Relaxed structures from a DFT study of B on Si's site next to a vacancy of C in SiC (P63mc)

They can include metastable forms and reference structures, such as a clean host or a free molecule. Learned potentials proposed many of the starting structures, and made any amorphous part.

A periodic cell (BC199Si199, charge -1), relaxed in r2SCAN:
399
Lattice="15.3893 0 0 -7.6947 13.3275 0 0 0 20.1545" pbc="T T T"
Si 0.001 0 0.002
Si 3.078 0 -0.001
Si 9.233 -0.001 0
Si 12.312 -0.001 0.003
Si -1.538 2.664 0.001
Si 1.539 2.665 0.001
Si 4.617 2.665 0
Si 7.694 2.664 0
Si 10.773 2.664 0.001
Si -3.078 5.329 -0.001
Si 0 5.33 -0.001
Si 3.077 5.332 0.002
Si 6.155 5.33 0.002
Si 9.233 5.329 0.001
Si 1.538 7.998 -0.001
Si 4.616 7.998 0.003
Si 7.695 7.996 0
Si -6.155 10.662 -0.001
Si 3.078 10.663 0.002
Si 6.156 10.664 0.003
C 6.158 0 1.885
C -1.535 2.662 1.891
C 1.541 2.663 1.889
C 4.618 2.664 1.888
C 7.695 2.663 1.89
C 10.775 2.662 1.89
C -3.075 5.326 1.887
C 0.003 5.327 1.888
C 3.079 5.33 1.891
C 6.156 5.329 1.891
C 9.235 5.327 1.888
C -4.615 7.991 1.882
C -1.536 7.99 1.878
C 1.541 7.997 1.888
C 4.619 7.998 1.892
C 7.696 7.994 1.887
C -6.154 10.66 1.885
C -3.073 10.658 1.881
C 0.006 10.664 1.882
C 3.082 10.662 1.892
C 6.159 10.663 1.892
C -7.691 13.326 1.891
C -4.615 13.326 1.886
C 1.541 13.326 1.891
C 4.621 13.326 1.894
Si 0.005 1.773 2.526
Si 3.08 1.775 2.522
Si 6.155 1.774 2.522
Si 9.235 1.775 2.522
Si 12.315 1.775 2.524
Si -1.536 4.439 2.521
Si 1.541 4.439 2.524
Si 4.618 4.439 2.524
Si 7.695 4.44 2.522
Si 10.774 4.439 2.521
Si -3.075 7.104 2.515
Si 0.003 7.105 2.517
Si 3.08 7.108 2.522
Si 6.158 7.107 2.522
Si 9.235 7.105 2.518
Si -4.614 9.768 2.512
Si -1.529 9.767 2.506
Si 1.542 9.775 2.522
Si 4.622 9.775 2.527
Si 7.698 9.771 2.522
Si -6.151 12.435 2.523
Si -3.074 12.437 2.515
Si -0.001 12.439 2.523
Si 3.081 12.439 2.525
Si 6.163 12.439 2.529
C 0.008 1.771 4.422
C 3.082 1.772 4.412
C 6.155 1.775 4.418
C 9.235 1.775 4.417
C 12.317 1.774 4.419
C -1.534 4.437 4.416
C 1.544 4.436 4.42
C 4.618 4.438 4.42
C 7.695 4.438 4.416
C 10.775 4.438 4.415
C -3.073 7.101 4.408
C 0.008 7.101 4.411
C 3.082 7.109 4.417
C 6.158 7.105 4.416
C 9.235 7.101 4.41
C -4.608 9.762 4.397
C -1.518 9.76 4.385
C 1.546 9.776 4.418
C 4.627 9.777 4.423
C 7.702 9.768 4.412
C -6.148 12.431 4.415
C -3.071 12.433 4.402
C -0.002 12.44 4.42
C 3.083 12.44 4.421
C 6.168 12.44 4.428
Si -1.531 2.659 5.043
Si 1.549 2.656 5.049
Si 4.615 2.658 5.048
Si 7.693 2.661 5.042
Si 10.775 2.661 5.041
Si -3.074 5.326 5.038
Si 0.005 5.326 5.04
Si 3.081 5.331 5.042
Si 6.156 5.328 5.042
Si 9.235 5.327 5.039
Si -4.613 7.99 5.031
Si -1.532 7.992 5.028
Si 1.542 7.997 5.04
Si 4.622 7.998 5.043
Si 7.699 7.994 5.039
Si -3.061 10.647 5.005
Si -6.136 10.654 5.044
Si -0.001 10.66 5.039
Si 3.085 10.663 5.046
Si -4.608 13.314 5.043
Si -1.548 13.326 5.05
Si 1.539 13.326 5.044
Si 4.626 13.326 5.047
Si 6.174 10.662 5.051
Si -7.674 13.323 5.059
C -3.031 10.623 6.846
C 6.135 0.002 6.944
C 9.231 0 6.932
C 12.325 -0.001 6.935
C -1.529 2.656 6.932
C 1.553 2.654 6.942
C 4.612 2.659 6.941
C 7.691 2.66 6.93
C 10.775 2.659 6.93
C 0.005 5.324 6.93
C 3.08 5.337 6.93
C 6.155 5.327 6.931
C 9.234 5.322 6.928
C 12.315 5.321 6.926
C -1.533 7.983 6.914
C 1.539 8 6.929
C 4.623 8.001 6.932
C 7.7 7.989 6.925
C 10.774 7.983 6.914
C -6.128 10.642 6.918
C -0.001 10.665 6.93
C 3.088 10.667 6.936
C 6.186 10.666 6.944
C -4.602 13.315 6.91
C -7.659 13.324 6.957
Si -3.076 8.881 7.533
Si 1.598 0.868 7.598
Si 4.575 0.876 7.598
Si 7.678 0.88 7.565
Si 10.777 0.882 7.562
Si 13.877 0.877 7.569
Si 0.011 3.545 7.559
Si 6.15 3.547 7.559
Si 9.232 3.545 7.559
Si 12.318 3.544 7.559
Si 3.081 3.56 7.564
Si -1.537 6.215 7.554
Si 1.539 6.224 7.558
Si 4.619 6.224 7.56
Si 7.696 6.215 7.559
Si 10.775 6.212 7.556
Si -0.009 8.888 7.555
Si 3.08 8.889 7.56
Si 6.17 8.887 7.562
Si 9.244 8.881 7.559
Si -4.532 11.516 7.561
Si -1.564 11.54 7.561
Si 1.535 11.55 7.56
Si 4.639 11.549 7.565
Si 7.758 11.538 7.582
C 9.232 8.848 9.448
C -3.126 8.887 9.421
C -0.024 8.896 9.449
C -1.67 11.551 9.449
C 1.676 0.856 9.521
C 4.477 0.859 9.52
C 7.65 0.876 9.459
C 10.774 0.878 9.457
C 13.898 0.872 9.463
C 6.144 3.545 9.456
C 9.227 3.539 9.455
C 12.318 3.54 9.455
C 0.006 3.55 9.456
C 3.076 3.581 9.46
C -1.55 6.228 9.451
C 1.531 6.234 9.454
C 4.616 6.231 9.456
C 7.69 6.209 9.457
C 10.769 6.195 9.453
C 3.073 8.892 9.455
C 6.165 8.889 9.458
C 1.511 11.549 9.454
C 4.65 11.548 9.46
C 7.834 11.537 9.478
Si -3.407 10.677 10.022
Si -1.528 2.654 10.078
Si 1.554 2.677 10.087
Si 4.596 2.674 10.088
Si 7.682 2.653 10.077
Si 10.772 2.657 10.076
Si -0.006 5.341 10.076
Si 6.149 5.329 10.079
Si 9.229 5.319 10.076
Si 12.309 5.322 10.074
Si 3.073 5.351 10.078
Si -1.574 8.026 10.067
Si 1.522 8.014 10.074
Si 4.618 8.01 10.078
Si 7.696 7.995 10.081
Si 10.764 7.979 10.068
Si -0.078 10.675 10.069
Si 3.076 10.668 10.075
Si 6.223 10.664 10.084
Si -7.61 13.315 10.095
Si -1.622 13.313 10.083
Si 1.516 13.325 10.075
Si 4.639 13.324 10.079
B 3.076 0.428 10.237
Si -5.974 10.584 10.182
C 3.068 0.037 11.833
C 0.001 0.006 11.976
C 6.143 0.008 11.968
C 9.224 0.003 11.965
C 12.313 0.002 11.969
C -1.54 2.668 11.968
C 1.533 2.685 11.974
C 4.61 2.683 11.974
C 7.687 2.668 11.967
C 10.769 2.665 11.967
C -0.009 5.343 11.965
C 3.071 5.345 11.969
C 6.15 5.336 11.969
C 9.228 5.33 11.968
C 12.306 5.331 11.965
C -1.559 8.012 11.959
C 1.527 8.008 11.963
C 4.612 8.004 11.968
C 7.689 7.999 11.974
C 10.764 7.997 11.966
C -3.113 10.682 11.957
C -0.023 10.672 11.958
C 3.069 10.669 11.964
C 6.157 10.666 11.972
C 9.205 10.654 12.044
Si -0.001 1.783 12.598
Si 3.071 1.79 12.587
Si 6.147 1.781 12.594
Si 9.227 1.778 12.595
Si 12.31 1.778 12.596
Si -1.544 4.447 12.594
Si 7.689 4.445 12.596
Si 10.768 4.443 12.595
Si 1.531 4.458 12.598
Si 4.611 4.455 12.6
Si -3.089 7.113 12.592
Si -0.017 7.125 12.589
Si 3.069 7.121 12.595
Si 6.152 7.113 12.598
Si 9.229 7.11 12.598
Si -4.624 9.781 12.61
Si -1.575 9.8 12.574
Si 1.52 9.786 12.586
Si 4.612 9.783 12.592
Si 7.682 9.776 12.622
Si -0.017 12.445 12.589
Si 3.072 12.445 12.592
Si 6.159 12.442 12.598
Si -6.148 12.454 12.57
Si -3.104 12.455 12.552
C -0.003 1.782 14.493
C 3.072 1.778 14.485
C 6.15 1.783 14.49
C 9.229 1.78 14.492
C 12.309 1.779 14.493
C -1.543 4.445 14.492
C 4.61 4.449 14.496
C 7.689 4.445 14.493
C 10.768 4.444 14.492
C 1.534 4.451 14.494
C -3.083 7.109 14.491
C -0.008 7.115 14.487
C 3.071 7.116 14.492
C 6.149 7.11 14.495
C 9.227 7.109 14.497
C -4.621 9.767 14.506
C -1.549 9.78 14.484
C 1.53 9.781 14.486
C 4.61 9.779 14.491
C 7.68 9.769 14.515
C -6.149 12.449 14.48
C -3.096 12.45 14.469
C -0.008 12.444 14.488
C 3.073 12.444 14.49
C 6.155 12.441 14.495
Si 0.003 0.002 15.109
Si 3.074 0.003 15.112
Si 6.142 0.002 15.102
Si 9.226 0.002 15.111
Si 12.309 0.002 15.114
Si -1.542 2.669 15.115
Si 1.535 2.671 15.111
Si 4.612 2.669 15.111
Si 7.689 2.668 15.114
Si 10.769 2.667 15.114
Si -0.006 5.338 15.113
Si 3.072 5.339 15.116
Si 6.151 5.334 15.117
Si 9.229 5.333 15.115
Si 12.307 5.334 15.113
Si -1.547 8.005 15.108
Si 1.531 8.004 15.11
Si 4.611 8.002 15.114
Si 7.688 7.996 15.123
Si 10.768 7.996 15.118
Si -3.087 10.67 15.103
Si -0.011 10.666 15.107
Si 3.071 10.666 15.111
Si 6.149 10.663 15.122
Si 9.229 10.665 15.108
C -0.001 0.002 17.002
C 3.075 0.004 17.003
C 6.15 0.002 16.997
C 9.23 0.002 17.002
C 12.309 0.001 17.005
C -1.541 2.667 17.005
C 1.537 2.668 17.002
C 4.613 2.668 17.002
C 7.691 2.667 17.004
C 10.77 2.666 17.005
C -0.003 5.334 17.003
C 3.075 5.335 17.006
C 6.153 5.333 17.007
C 9.231 5.33 17.006
C 12.308 5.331 17.004
C -1.543 7.999 17.001
C 1.535 8 17.002
C 4.614 8 17.006
C 7.691 7.995 17.012
C 10.769 7.995 17.007
C -3.081 10.668 16.999
C -0.004 10.665 17
C 3.074 10.665 17.003
C 6.15 10.665 17.011
C 9.23 10.666 17.003
Si 1.537 0.89 17.634
Si 4.614 0.89 17.633
Si 7.69 0.888 17.631
Si 10.77 0.889 17.635
Si 13.85 0.889 17.634
Si -0.002 3.556 17.633
Si 3.075 3.557 17.635
Si 6.153 3.555 17.634
Si 9.231 3.554 17.635
Si 12.31 3.554 17.635
Si -1.542 6.222 17.632
Si 1.536 6.223 17.634
Si 4.614 6.222 17.637
Si 7.693 6.219 17.639
Si 10.77 6.219 17.635
Si -3.081 8.889 17.63
Si -0.004 8.888 17.631
Si 3.074 8.888 17.634
Si 6.153 8.887 17.638
Si 9.231 8.887 17.634
Si -4.62 11.553 17.632
Si -1.543 11.553 17.63
Si 1.535 11.552 17.632
Si 4.613 11.552 17.637
Si 7.693 11.552 17.635
C 1.538 0.889 19.53
C 4.617 0.889 19.529
C 7.694 0.888 19.528
C 10.773 0.887 19.532
C 13.851 0.888 19.531
C 0 3.554 19.53
C 3.077 3.555 19.531
C 6.155 3.554 19.53
C 9.233 3.552 19.531
C 12.312 3.552 19.531
C -1.539 6.217 19.527
C 1.538 6.221 19.531
C 4.616 6.221 19.533
C 7.694 6.217 19.533
C 10.772 6.216 19.53
C -3.078 8.885 19.525
C 0 8.886 19.527
C 3.077 8.886 19.531
C 6.155 8.886 19.534
C 9.233 8.885 19.529
C -4.617 11.551 19.527
C -1.539 11.552 19.526
C 1.54 11.551 19.528
C 4.616 11.551 19.533
C 7.694 11.551 19.531
Si -4.617 7.995 20.15
Si -1.539 7.995 20.148
Si -3.077 10.662 20.15
Si 0.001 10.664 20.15
Si 6.156 0 20.152
